Relaxed structures: R-3m LiPb(11-20) on P-6m2 WC(11-20)

4 cells of LiPb(11-20) on 5 of WC(11-20), with [1-102] along [1-100]; the film is strained by +1.0% and +0.5% in the plane and −0.7% along its normal. The learned potential PET-MAD placed the film on the substrate, for up to three pairs of terminations. DFT then relaxed up to 6 Å on each side of the interface, with the rest of the substrate held and the rest of the film rigid, and the same atoms of each slab alone.

The interface (40 C, 20 Li, 20 Pb and 40 W atoms), relaxed in r2SCAN+rVV10:
120
Lattice="0 5.0315 0 -14.1644 0 0 0 0 35.84" pbc="T T F"
C -12.747 0.961 6.819
C -9.914 0.961 6.819
C -7.081 0.961 6.819
C -4.248 0.961 6.819
C -1.415 0.961 6.819
W -11.332 2.423 6.787
W -8.499 2.423 6.787
W -5.666 2.423 6.787
W -2.833 2.423 6.787
W 0 2.423 6.787
W -11.331 0.006 8.083
W -8.498 0.006 8.083
W -5.665 0.006 8.083
W -2.832 0.006 8.083
W 0.001 0.006 8.083
C -12.749 3.365 8.115
C -9.916 3.365 8.115
C -7.083 3.365 8.115
C -4.25 3.365 8.115
C -1.417 3.365 8.115
C -12.75 0.836 9.584
C -9.917 0.836 9.584
C -7.084 0.836 9.584
C -4.251 0.836 9.584
C -1.418 0.836 9.584
W -11.332 2.526 9.584
W -8.499 2.526 9.584
W -5.666 2.526 9.584
W -2.833 2.526 9.584
W 0 2.526 9.584
W -11.331 0 11.029
W -8.498 0 11.029
W -5.665 0 11.029
W -2.832 0 11.029
W 0.001 0 11.029
C -12.75 3.351 11.034
C -9.917 3.351 11.034
C -7.084 3.351 11.034
C -4.252 3.351 11.034
C -1.419 3.351 11.034
C -12.749 0.842 12.48
C -9.918 0.841 12.476
C -7.082 0.84 12.473
C -4.246 0.841 12.476
C -1.415 0.842 12.481
W -11.334 2.516 12.49
W -8.5 2.514 12.486
W -5.665 2.514 12.486
W -2.831 2.516 12.49
W 0 2.517 12.492
W -11.333 0.006 13.931
W -8.5 0.002 13.918
W -5.665 0.002 13.918
W -2.831 0.006 13.931
W 0 0.008 13.938
C -12.751 3.356 13.94
C -9.917 3.353 13.934
C -7.082 3.35 13.929
C -4.248 3.353 13.934
C -1.414 3.356 13.94
C -12.75 0.848 15.403
C -9.914 0.847 15.385
C -7.082 0.844 15.373
C -4.25 0.847 15.385
C -1.414 0.848 15.403
W -11.331 2.527 15.416
W -8.498 2.516 15.405
W -5.666 2.516 15.406
W -2.833 2.527 15.416
W 0 2.528 15.426
C -12.742 3.475 16.724
C -9.916 3.481 16.688
C -7.082 3.477 16.672
C -4.249 3.481 16.687
C -1.422 3.475 16.724
W -11.314 4.999 16.782
W -8.485 4.967 16.76
W -5.679 4.967 16.761
W -2.85 4.999 16.782
W 0 5.001 16.794
Li -10.934 2.694 18.409
Li -3.226 2.693 18.407
Li 0.001 2.652 18.364
Li -7.077 2.571 18.535
Pb -12.483 0.345 19.418
Pb -1.672 0.344 19.418
Pb -9.139 0.486 19.421
Pb -5.016 0.483 19.421
Pb -8.854 3.004 21.516
Pb -5.294 3.002 21.516
Pb -12.433 2.909 21.557
Pb -1.716 2.908 21.558
Li -7.074 0.501 21.708
Li -14.158 0.373 21.794
Li -10.681 0.427 21.813
Li -3.468 0.425 21.812
Pb -12.387 0.454 24.159
Pb -8.845 0.454 24.159
Pb -5.304 0.454 24.159
Pb -1.763 0.454 24.159
Li -14.157 2.97 24.159
Li -10.616 2.97 24.159
Li -7.075 2.97 24.159
Li -3.534 2.97 24.159
Li -14.159 0.468 26.584
Li -10.618 0.468 26.584
Li -7.077 0.468 26.584
Li -3.536 0.468 26.584
Pb -12.392 2.982 26.669
Pb -8.851 2.982 26.669
Pb -5.31 2.982 26.669
Pb -1.769 2.982 26.669
Pb -12.395 0.465 29.099
Pb -8.854 0.465 29.099
Pb -5.313 0.465 29.099
Pb -1.772 0.465 29.099
Li -14.163 2.978 29.1
Li -10.622 2.978 29.1
Li -7.081 2.978 29.1
Li -3.539 2.978 29.1

The strained slab of R-3m LiPb(11-20) alone (20 Li and 20 Pb atoms), relaxed in r2SCAN+rVV10:
40
Lattice="0 5.0315 0 -14.1644 0 0 0 0 23.04" pbc="T T F"
Li -14.144 2.812 6.533
Li -7.062 2.799 6.534
Pb -12.237 0.314 6.597
Pb -8.962 0.309 6.592
Pb -5.163 0.309 6.593
Pb -1.888 0.314 6.596
Li -10.595 2.804 6.629
Li -3.532 2.805 6.629
Li -14.144 0.617 9.021
Li -7.062 0.638 9.025
Pb -12.416 3.103 9.012
Pb -8.791 3.116 9.017
Pb -5.335 3.116 9.017
Pb -1.71 3.103 9.011
Li -10.598 0.671 9.128
Li -3.525 0.671 9.128
Pb -12.372 0.398 11.538
Pb -8.831 0.398 11.538
Pb -5.29 0.398 11.538
Pb -1.749 0.398 11.538
Li -14.143 2.914 11.538
Li -10.601 2.914 11.538
Li -7.06 2.914 11.538
Li -3.519 2.914 11.538
Li -14.144 0.412 13.964
Li -10.603 0.412 13.964
Li -7.062 0.412 13.964
Li -3.521 0.412 13.964
Pb -12.377 2.927 14.048
Pb -8.836 2.927 14.048
Pb -5.295 2.927 14.048
Pb -1.754 2.927 14.048
Pb -12.38 0.409 16.479
Pb -8.839 0.409 16.479
Pb -5.298 0.409 16.479
Pb -1.757 0.409 16.479
Li -14.148 2.923 16.479
Li -10.607 2.923 16.479
Li -7.066 2.923 16.479
Li -3.525 2.923 16.479
